Relaxed crystal structures

Ni8Sn (I4/mmm), relaxed in PBEsol:
{"group": "I4/mmm", "cell": {"a": 7.537, "c": 3.574}, "sites": [["Sn", "2a", 0, 0, 0], ["Ni", "8h", 0.3261, 0.3261, 0], ["Ni", "8i", 0.3409, 0, 0]]}

Ni9Sn (P4/m), relaxed in r2SCAN:
{"group": "P4/m", "cell": {"a": 5.641, "c": 3.57}, "sites": [["Sn", "1a", 0, 0, 0], ["Ni", "4j", 0.205, 0.4077, 0], ["Ni", "4k", 0.3146, 0.1089, 0.5], ["Ni", "1d", 0.5, 0.5, 0.5]]}

Ni9Sn (P4/mmm), relaxed in PBEsol:
{"group": "P4/mmm", "cell": {"a": 3.572, "c": 17.564}, "sites": [["Sn", "2g", 0, 0, 0.1082], ["Ni", "2f", 0, 0.5, 0], ["Ni", "2h", 0.5, 0.5, 0.1073], ["Ni", "4i", 0, 0.5, 0.2161], ["Ni", "2g", 0, 0, 0.3113], ["Ni", "2h", 0.5, 0.5, 0.3103], ["Ni", "4i", 0, 0.5, 0.4051], ["Ni", "1b", 0, 0, 0.5], ["Ni", "1d", 0.5, 0.5, 0.5]]}
